Relaxed crystal structures

TlGeBr3 (Pnma), relaxed in r2SCAN+rVV10:
{"group": "Pnma", "cell": {"a": 7.827, "b": 10.776, "c": 7.273}, "sites": [["Tl", "4c", 0.0819, 0.25, 0.9678], ["Ge", "4b", 0, 0, 0.5], ["Br", "4c", 0.4909, 0.25, 0.0855], ["Br", "8d", 0.3047, 0.0406, 0.6873]]}

TlGeBr3 (Pna21), relaxed in r2SCAN+rVV10:
{"group": "Pna2_1", "cell": {"a": 8.22, "b": 7.098, "c": 10.93}, "sites": [["Tl", "4a", 0.1062, 0.0528, 0], ["Ge", "4a", 0.0341, 0.5238, 0.2304], ["Br", "4a", 0.0076, 0.393, 0.5056], ["Br", "4a", 0.1755, 0.8282, 0.2914], ["Br", "4a", 0.1972, 0.8473, 0.6984]]}

TlSiI3 (Pna21), relaxed in r2SCAN+rVV10:
{"group": "Pna2_1", "cell": {"a": 8.622, "b": 7.548, "c": 11.464}, "sites": [["Tl", "4a", 0.1108, 0.0565, 0], ["Si", "4a", 0.0409, 0.5279, 0.2262], ["I", "4a", 0.0037, 0.3901, 0.5024], ["I", "4a", 0.1808, 0.8267, 0.2928], ["I", "4a", 0.1951, 0.8405, 0.699]]}

GaSiI3 (P21/m), relaxed in r2SCAN+rVV10:
{"group": "P2_1/m", "cell": {"a": 7.074, "b": 4.062, "c": 24.87, "beta": 88.98}, "sites": [["Si", "2e", 0.0834, 0.25, 0.0131], ["Si", "2e", 0.4181, 0.25, 0.9862], ["I", "2e", 0.0772, 0.25, 0.1124], ["I", "2e", 0.426, 0.25, 0.8872], ["I", "2e", 0.3937, 0.25, 0.2539], ["I", "2e", 0.0855, 0.25, 0.754], ["Ga", "2e", 0.7173, 0.25, 0.2915], ["Ga", "2e", 0.7835, 0.25, 0.3863], ["I", "2e", 0.1056, 0.25, 0.4241], ["I", "2e", 0.4169, 0.25, 0.5689]]}

GaSiBr3 (P21/m), relaxed in r2SCAN+rVV10:
{"group": "P2_1/m", "cell": {"a": 6.752, "b": 3.856, "c": 23.221, "beta": 88.38}, "sites": [["Si", "2e", 0.083, 0.25, 0.0154], ["Si", "2e", 0.4183, 0.25, 0.984], ["Br", "2e", 0.0751, 0.25, 0.1117], ["Br", "2e", 0.4293, 0.25, 0.888], ["Br", "2e", 0.3996, 0.25, 0.2519], ["Br", "2e", 0.1043, 0.25, 0.7566], ["Ga", "2e", 0.7092, 0.25, 0.2885], ["Ga", "2e", 0.7882, 0.25, 0.389], ["Br", "2e", 0.1003, 0.25, 0.4234], ["Br", "2e", 0.3965, 0.25, 0.5651]]}

GaSiBr3 (P2/m), relaxed in r2SCAN+rVV10:
{"group": "P2/m", "cell": {"a": 6.738, "b": 3.853, "c": 23.27, "beta": 91.47}, "sites": [["Si", "2m", 0.8346, 0, 0.015], ["Si", "2n", 0.3358, 0.5, 0.0165], ["Br", "2m", 0.84, 0, 0.1108], ["Br", "2n", 0.3475, 0.5, 0.1124], ["Br", "2m", 0.5256, 0, 0.2522], ["Br", "2n", 1.0204, 0.5, 0.2444], ["Ga", "2m", 0.8413, 0, 0.2895], ["Ga", "2m", 0.9454, 0, 0.3893], ["Br", "2m", 0.2728, 0, 0.418], ["Br", "2n", 0.7835, 0.5, 0.4388]]}

GaSiCl3 (P2/m), relaxed in r2SCAN+rVV10:
{"group": "P2/m", "cell": {"a": 6.665, "b": 3.744, "c": 21.98, "beta": 86.85}, "sites": [["Si", "2m", 0.8307, 0, 0.0161], ["Si", "2n", 0.3325, 0.5, 0.0189], ["Cl", "2m", 0.8086, 0, 0.11], ["Cl", "2n", 0.3201, 0.5, 0.1128], ["Cl", "2m", 0.4857, 0, 0.2545], ["Cl", "2n", -0.0536, 0.5, 0.243], ["Ga", "2m", 0.7781, 0, 0.2889], ["Ga", "2m", 0.8697, 0, 0.3932], ["Cl", "2m", 0.172, 0, 0.4208], ["Cl", "2n", 0.7126, 0.5, 0.4418]]}

GaSiBr3 (P21/m), relaxed in r2SCAN:
{"group": "P2_1/m", "cell": {"a": 6.837, "b": 3.882, "c": 24.022, "beta": 88.92}, "sites": [["Si", "2e", 0.0835, 0.25, 0.0148], ["Si", "2e", 0.4174, 0.25, 0.9848], ["Br", "2e", 0.0782, 0.25, 0.1079], ["Br", "2e", 0.4245, 0.25, 0.892], ["Br", "2e", 0.4129, 0.25, 0.2509], ["Br", "2e", 0.1001, 0.25, 0.7543], ["Ga", "2e", 0.7162, 0.25, 0.2887], ["Ga", "2e", 0.7898, 0.25, 0.3867], ["Br", "2e", 0.0961, 0.25, 0.4223], ["Br", "2e", 0.3919, 0.25, 0.5693]]}
